Relaxed crystal structures

BaSr4Au (C2/c), relaxed in r2SCAN:
{"group": "C2/c", "cell": {"a": 19.425, "b": 7.634, "c": 8.605, "beta": 106}, "sites": [["Ba", "4e", 0, 0.0727, 0.25], ["Sr", "8f", 0.1006, 0.4216, 0.9526], ["Sr", "8f", 0.2021, 0.0805, 0.657], ["Au", "4c", 0.25, 0.25, 0]]}

SrAuSb (P63/mmc), relaxed in r2SCAN:
{"group": "P6_3/mmc", "cell": {"a": 4.718, "c": 8.797}, "sites": [["Sr", "2a", 0, 0, 0], ["Au", "2d", "1/3", "2/3", 0.75], ["Sb", "2c", "1/3", "2/3", 0.25]]}

Sr2AuSi3 (P6/mmm), relaxed in r2SCAN:
{"group": "P6/mmm", "cell": {"a": 8.355, "c": 4.68}, "sites": [["Sr", "1a", 0, 0, 0], ["Sr", "3f", 0.5, 0, 0], ["Au", "2d", "1/3", "2/3", 0.5], ["Si", "6m", 0.1637, 0.3274, 0.5]]}

Sr2AuGe3 (P6/mmm), relaxed in r2SCAN:
{"group": "P6/mmm", "cell": {"a": 8.641, "c": 4.651}, "sites": [["Sr", "1a", 0, 0, 0], ["Sr", "3f", 0.5, 0, 0], ["Au", "2d", "1/3", "2/3", 0.5], ["Ge", "6m", 0.1656, 0.3312, 0.5]]}

Sr2AuSi3 (Fmmm), relaxed in r2SCAN:
{"group": "Fmmm", "cell": {"a": 8.367, "b": 9.34, "c": 14.479}, "sites": [["Sr", "8f", 0.25, 0.25, 0.25], ["Sr", "8h", 0, 0.2482, 0], ["Au", "8i", 0, 0, 0.3337], ["Si", "8i", 0, 0, 0.1634], ["Si", "16n", 0.2456, 0, 0.0816]]}

Sr3AuSi5 (P-62m), relaxed in r2SCAN:
{"group": "P-62m", "cell": {"a": 7.161, "c": 4.701}, "sites": [["Sr", "3f", 0.6608, 0, 0], ["Au", "1b", 0, 0, 0.5], ["Si", "3g", 0.338, 0, 0.5], ["Si", "2d", "1/3", "2/3", 0.5]]}

Sr2AuSi3 (P6/mmm), relaxed in revTPSS:
{"group": "P6/mmm", "cell": {"a": 8.344, "c": 4.614}, "sites": [["Sr", "1a", 0, 0, 0], ["Sr", "3f", 0.5, 0, 0], ["Au", "2d", "1/3", "2/3", 0.5], ["Si", "6m", 0.1637, 0.3274, 0.5]]}

Sr2AuSi3 (Pmma), relaxed in r2SCAN:
{"group": "Pmma", "cell": {"a": 8.359, "b": 4.668, "c": 7.25}, "sites": [["Sr", "2e", 0.25, 0, -0.0031], ["Sr", "2c", 0, 0, 0.5], ["Au", "2f", 0.25, 0.5, 0.3407], ["Si", "2f", 0.25, 0.5, 0.6801], ["Si", "4j", 1.0009, 0.5, 0.1634]]}

Sr8Au3Si12 (Cmm2), relaxed in r2SCAN:
{"group": "Cmm2", "cell": {"a": 8.405, "b": 9.166, "c": 14.553}, "sites": [["Sr", "4c", 0.25, 0.25, 0.25], ["Sr", "4c", 0.25, 0.25, 0.7462], ["Sr", "4e", 0, 0.2497, -0.0018], ["Sr", "4e", 0, 0.2459, 0.4937], ["Au", "2a", 0, 0, 0.6626], ["Au", "2b", 0, 0.5, 0.8309], ["Au", "2b", 0, 0.5, 0.1643], ["Si", "2a", 0, 0, 0.1601], ["Si", "2a", 0, 0, 0.834], ["Si", "2b", 0, 0.5, 0.6613], ["Si", "2b", 0, 0.5, 0.3372], ["Si", "4d", 0.243, 0, 0.0776], ["Si", "4d", 0.2461, 0, 0.9158], ["Si", "4d", 0.2584, 0, 0.5779], ["Si", "4d", 0.2542, 0, 0.416]]}

Sr2AuSi3 (Fddd), relaxed in r2SCAN:
{"group": "Fddd", "origin": 2, "cell": {"a": 8.363, "b": 14.485, "c": 18.682}, "sites": [["Sr", "16g", 0.125, 0.125, 0.2493], ["Sr", "16g", 0.125, 0.125, 0.5003], ["Au", "16f", 0.125, 0.4581, 0.125], ["Si", "16f", 0.125, 0.2886, 0.125], ["Si", "32h", 0.37, 0.2069, 0.1252]]}

Sr3AuSi3 (C2/m), relaxed in revTPSS:
{"group": "C2/m", "cell": {"a": 19.384, "b": 4.623, "c": 8.395, "beta": 102.37}, "sites": [["Sr", "2b", 0, 0.5, 0], ["Sr", "2d", 0, 0.5, 0.5], ["Sr", "4i", 0.6816, 0, 0.3392], ["Sr", "4i", 0.6835, 0, 0.8433], ["Au", "4i", 0.0635, 0, 0.2828], ["Si", "4i", 0.0665, 0, 0.7827], ["Si", "4i", 0.1333, 0, 0.0584], ["Si", "4i", 0.1351, 0, 0.5754]]}

Sr2AuSi3 (Fmmm), relaxed in r2SCAN:
{"group": "Fmmm", "cell": {"a": 8.361, "b": 18.7, "c": 14.477}, "sites": [["Sr", "4a", 0, 0, 0], ["Sr", "4b", 0, 0, 0.5], ["Sr", "8d", 0.25, 0, 0.25], ["Sr", "8f", 0.25, 0.25, 0.25], ["Sr", "8h", 0, 0.2495, 0], ["Au", "16m", 0, 0.125, 0.3334], ["Si", "16m", 0, 0.1254, 0.1636], ["Si", "32p", 0.2457, 0.1253, 0.0817]]}
